Relaxed point defects in Sc4Pt7Si2 (Pbam)

Each is one defect in a periodic cell, named by the atoms that it adds and removes. Nearby atoms may have rearranged, and its site needn't be the most stable one. Unless it was free, the lattice is the bulk crystal's, which may come from another functional.

One interstitial H atom (HPt28Sc16Si8), relaxed in r2SCAN with the lattice free:
53
Lattice="-6.5053 -16.3118 0 0.0004 16.3116 -3.996 -0.0009 -32.6232 0" pbc="T T T"
Sc -3.419 -19.709 -3.992
Sc -3.08 -12.917 -3.992
Sc -5.096 -7.505 -3.968
Sc -1.402 7.502 -3.968
H -6.502 -24.469 -2.781
Si -5.464 -35.739 -2.005
Pt -3.869 -33.906 -2.003
Pt -6.501 -32.625 -2.002
Pt -5.108 -29.885 -2
Si -4.27 -27.643 -2.002
Pt -1.848 -27.247 -2.014
Pt -5.85 -25.841 -1.962
Pt -3.267 -24.454 -2.009
Pt -0.611 -23.169 -2.004
Pt -4.646 -21.703 -2.015
Si -2.211 -21.325 -2.001
Si -5.467 -19.439 -2.003
Pt -1.393 -19.055 -2.001
Pt -3.869 -17.597 -2.003
Pt -6.503 -16.313 -2.002
Pt -2.63 -15.029 -2.003
Pt -5.106 -13.572 -2.001
Si -1.032 -13.187 -2.003
Si -4.288 -11.301 -2.001
Pt -1.853 -10.923 -2.015
Pt -5.888 -9.458 -2.004
Pt -3.232 -8.172 -2.009
Pt -0.649 -6.785 -1.962
Pt -4.651 -5.379 -2.014
Si -2.229 -4.983 -2.002
Pt -1.391 -2.741 -2
Pt -2.63 1.28 -2.003
Si -1.035 3.113 -2.005
Sc -5.064 -40.116 -0.094
Sc -1.436 -25.134 -0.094
Sc -6.336 -44.215 -0.019
Pt -2.651 -38.852 -0.007
Pt -5.906 -34.534 -0.004
Sc -1.855 -33.258 -0.004
Sc -4.645 -31.992 -0.004
Pt -0.594 -30.716 -0.004
Sc -6.337 -27.902 -0.002
Pt -3.849 -26.398 -0.007
Pt -2.65 -22.542 -0.001
Sc -0.164 -21.035 -0.019
Sc -3.416 -19.709 -0.014
Pt -5.903 -18.22 -0.007
Sc -1.855 -16.946 -0.005
Sc -4.644 -15.68 -0.005
Pt -0.596 -14.407 -0.007
Sc -3.083 -12.917 -0.014
Pt -3.849 -10.084 -0.001
Sc -0.163 -4.724 -0.002
